Relaxed crystal structures

NaTa3N4 (P-3m1), relaxed in r2SCAN:
{"group": "P-3m1", "cell": {"a": 3.063, "c": 10.993}, "sites": [["Na", "1a", 0, 0, 0], ["Ta", "1b", 0, 0, 0.5], ["Ta", "2d", "1/3", "2/3", 0.7412], ["N", "2d", "1/3", "2/3", 0.1556], ["N", "2d", "1/3", "2/3", 0.3883]]}

NaTa3N4 (P63/mmc), no spin, relaxed in r2SCAN:
{"group": "P6_3/mmc", "cell": {"a": 3.078, "c": 21.849}, "sites": [["Na", "2a", 0, 0, 0], ["N", "4f", "1/3", "2/3", 0.0781], ["Ta", "4f", "1/3", "2/3", 0.6274], ["N", "4e", 0, 0, 0.1891], ["Ta", "2c", "1/3", "2/3", 0.25]]}

Ta3N2 (P63/mmc), no spin, relaxed in r2SCAN:
{"group": "P6_3/mmc", "cell": {"a": 2.949, "c": 16.486}, "sites": [["Ta", "2c", "1/3", "2/3", 0.25], ["Ta", "4f", "1/3", "2/3", 0.0753], ["N", "4e", 0, 0, 0.1632]]}

ScTaN (P4/nmm), relaxed in r2SCAN:
{"group": "P4/nmm", "origin": 2, "cell": {"a": 3.243, "c": 15.84}, "sites": [["Ta", "2c", 0.25, 0.25, 0.0531], ["Ta", "2c", 0.25, 0.25, 0.8441], ["N", "2c", 0.25, 0.25, 0.7137], ["Sc", "2c", 0.25, 0.25, 0.2941], ["N", "2c", 0.25, 0.25, 0.429], ["Sc", "2c", 0.25, 0.25, 0.5685]]}

ZrTa2SnN (P4/nmm), relaxed in r2SCAN:
{"group": "P4/nmm", "origin": 2, "cell": {"a": 3.436, "c": 14.16}, "sites": [["N", "2c", 0.25, 0.25, 0.0765], ["Zr", "2c", 0.25, 0.25, 0.9218], ["Ta", "2c", 0.25, 0.25, 0.2212], ["Ta", "2c", 0.25, 0.25, 0.681], ["Sn", "2c", 0.25, 0.25, 0.4327]]}

ZrTa2AgN (P4/nmm), no spin, relaxed in r2SCAN:
{"group": "P4/nmm", "origin": 2, "cell": {"a": 3.355, "c": 13.966}, "sites": [["N", "2c", 0.25, 0.25, 0.0778], ["Zr", "2c", 0.25, 0.25, 0.92], ["Ta", "2c", 0.25, 0.25, 0.2279], ["Ta", "2c", 0.25, 0.25, 0.6721], ["Ag", "2c", 0.25, 0.25, 0.4471]]}

ZrTaN (P4/nmm), no spin, relaxed in r2SCAN:
{"group": "P4/nmm", "origin": 2, "cell": {"a": 3.34, "c": 7.775}, "sites": [["N", "2c", 0.25, 0.25, 0.1407], ["Zr", "2c", 0.25, 0.25, 0.8553], ["Ta", "2c", 0.25, 0.25, 0.4123]]}

YZrTaN2 (P4/nmm), relaxed in r2SCAN:
{"group": "P4/nmm", "origin": 2, "cell": {"a": 3.387, "c": 12.62}, "sites": [["Y", "2c", 0.25, 0.25, 0.0975], ["N", "2c", 0.25, 0.25, 0.8976], ["N", "2c", 0.25, 0.25, 0.2809], ["Zr", "2c", 0.25, 0.25, 0.7141], ["Ta", "2c", 0.25, 0.25, 0.4491]]}

Ta12Au6N5 (C2/m), no spin, relaxed in r2SCAN:
{"group": "C2/m", "cell": {"a": 5.28, "b": 9.153, "c": 14.264, "beta": 97.13}, "sites": [["N", "2a", 0, 0, 0], ["N", "8j", 0.0584, 0.3334, 0.1738], ["Ta", "4i", 0.696, 0, 0.0858], ["Ta", "8j", 0.6951, 0.3336, 0.0857], ["Ta", "4i", 0.4186, 0, 0.2612], ["Ta", "8j", 0.4222, 0.3341, 0.2614], ["Au", "4i", 0.138, 0, 0.4155], ["Au", "8j", 0.1399, 0.3338, 0.4178]]}

Ta12Sn6N5 (C2/m), no spin, relaxed in r2SCAN:
{"group": "C2/m", "cell": {"a": 5.284, "b": 9.305, "c": 15.627, "beta": 88.58}, "sites": [["N", "2a", 0, 0, 0], ["N", "8j", -0.0101, 0.333, 0.1556], ["Ta", "4i", 0.6635, 0, 0.0777], ["Ta", "8j", 0.6618, 0.3341, 0.0769], ["Ta", "4i", 0.317, 0, 0.235], ["Ta", "8j", 0.3177, 0.3325, 0.2354], ["Sn", "4i", -0.0279, 0, 0.397], ["Sn", "8j", -0.0277, 0.3338, 0.3952]]}

Ta8Au4N3 (P2/m), relaxed in r2SCAN:
{"group": "P2/m", "cell": {"a": 5.43, "b": 2.992, "c": 14.091, "beta": 96.15}, "sites": [["N", "1a", 0, 0, 0], ["N", "2n", 0.5489, 0.5, 0.1731], ["Ta", "2m", 0.6863, 0, 0.0826], ["Ta", "2n", 0.1881, 0.5, 0.0911], ["Ta", "2m", 0.4236, 0, 0.2647], ["Ta", "2n", 0.9178, 0.5, 0.2559], ["Au", "2m", 0.1358, 0, 0.4135], ["Au", "2n", 0.6453, 0.5, 0.4197]]}

ZrTaN (P4/mmm), relaxed in r2SCAN:
{"group": "P4/mmm", "cell": {"a": 3.285, "c": 19.705}, "sites": [["Ta", "1a", 0, 0, 0], ["Ta", "2h", 0.5, 0.5, 0.085], ["Ta", "2g", 0, 0, 0.163], ["N", "2g", 0, 0, 0.2705], ["Zr", "2h", 0.5, 0.5, 0.2687], ["Zr", "2g", 0, 0, 0.382], ["N", "2h", 0.5, 0.5, 0.3858], ["N", "1b", 0, 0, 0.5], ["Zr", "1d", 0.5, 0.5, 0.5]]}
